Relaxed structures: Re(0001) on W2C(111) (ζ-Fe2N structure)

The metal film is strained to fit the substrate, and the learned potential PET-MAD placed it. DFT then relaxed the substrate's upper half and the film's two nearest planes, with the rest of the film rigid.

The substrate's slab alone (24 C and 48 W atoms), relaxed in r2SCAN+rVV10:
72
Lattice="3.8487 6.9967 0 -10.1765 6.9967 0 0 0 27.651" pbc="T T F"
C -6.449 4.571 5.5
C 0.563 4.571 5.5
W -6.677 6.705 5.623
W 0.336 6.705 5.623
C -7.973 8.263 5.622
C -0.96 8.263 5.622
W -4.371 4.711 5.773
W -7.534 11.707 5.773
W -1.429 4.457 6.158
W -4.593 11.454 6.158
C -1.279 2.38 6.342
C -2.898 6.001 6.308
C -4.443 9.376 6.342
C -6.062 12.998 6.308
W 0.819 2.601 6.373
W -2.344 9.598 6.373
W -3.351 2.369 6.717
W -6.515 9.366 6.717
W -4.382 7.369 6.924
W 2.631 7.369 6.924
W -8.499 7.06 7.44
W -1.487 7.06 7.44
W -6.206 5.139 7.73
W 0.807 5.139 7.73
W -3.382 4.931 8.267
W -6.545 11.927 8.267
W -1.152 3.022 8.517
W -4.316 10.019 8.517
C -3.234 2.855 8.732
C -4.818 6.405 8.719
C 2.195 6.405 8.719
C -6.398 9.852 8.732
W -8.479 9.723 8.983
W -1.467 9.723 8.983
W -6.231 7.821 9.302
W 0.782 7.821 9.302
C 0.277 4.201 9.532
C -8.317 7.7 9.532
C -1.305 7.7 9.532
C -2.887 11.198 9.532
W -0.229 0.566 9.735
W -3.393 7.562 9.735
W -8.189 5.631 10.058
W -1.177 5.631 10.058
W -5.248 5.298 10.501
W 1.765 5.298 10.501
W -3.038 3.55 10.735
W -6.202 10.547 10.735
W -0.26 3.199 11.271
W -3.424 10.196 11.271
W -8.159 8.275 11.574
W -1.146 8.275 11.574
C -0.082 1.09 11.736
C -3.246 8.086 11.736
W -5.372 7.981 11.976
W 1.641 7.981 11.976
W -3.08 6.01 12.23
W -6.244 13.007 12.23
W -7.297 5.757 12.554
W -0.284 5.757 12.554
C -5.187 6.027 12.636
C 1.826 6.027 12.636
C -6.767 9.397 12.686
C 0.245 9.397 12.686
W -5.034 3.949 12.847
W 1.979 3.949 12.847
W -2.127 3.69 13.253
W -5.291 10.687 13.253
C -0.032 3.896 13.537
C -3.196 10.892 13.537
W 0.087 1.893 13.553
W -3.077 8.89 13.553

The strained film alone (60 Re atoms), relaxed in r2SCAN+rVV10:
60
Lattice="3.8487 6.9967 0 -10.1765 6.9967 0 0 0 27.651" pbc="T T F"
Re -1.874 1.568 15.831
Re -3.396 3.901 15.831
Re -0.591 3.901 15.831
Re -7.723 6.233 15.831
Re -4.918 6.233 15.831
Re -2.113 6.233 15.831
Re 0.692 6.233 15.831
Re -9.245 8.565 15.831
Re -6.44 8.565 15.831
Re -3.635 8.565 15.831
Re -0.83 8.565 15.831
Re -7.962 10.897 15.831
Re -5.157 10.897 15.831
Re -2.352 10.897 15.831
Re -6.679 13.229 15.831
Re -0.453 0.801 17.923
Re -1.975 3.133 17.923
Re 0.83 3.133 17.923
Re -6.303 5.466 17.923
Re -3.498 5.466 17.923
Re -0.693 5.466 17.923
Re 2.112 5.466 17.923
Re -7.825 7.798 17.923
Re -5.02 7.798 17.923
Re -2.215 7.798 17.923
Re 0.59 7.798 17.923
Re -6.542 10.13 17.923
Re -3.737 10.13 17.923
Re -0.932 10.13 17.923
Re -5.259 12.462 17.923
Re -1.885 1.574 20.219
Re -3.407 3.907 20.219
Re -0.602 3.907 20.219
Re -7.734 6.239 20.219
Re -4.929 6.239 20.219
Re -2.124 6.239 20.219
Re 0.681 6.239 20.219
Re -9.257 8.571 20.219
Re -6.452 8.571 20.219
Re -3.647 8.571 20.219
Re -0.842 8.571 20.219
Re -7.974 10.903 20.219
Re -5.169 10.903 20.219
Re -2.364 10.903 20.219
Re -6.691 13.236 20.219
Re -0.443 0.797 22.444
Re -1.965 3.129 22.444
Re 0.84 3.129 22.444
Re -6.292 5.461 22.444
Re -3.487 5.462 22.444
Re -0.682 5.461 22.444
Re 2.123 5.461 22.444
Re -7.814 7.794 22.444
Re -5.009 7.794 22.444
Re -2.204 7.794 22.444
Re 0.601 7.794 22.444
Re -6.531 10.126 22.444
Re -3.726 10.126 22.444
Re -0.921 10.126 22.444
Re -5.248 12.458 22.444
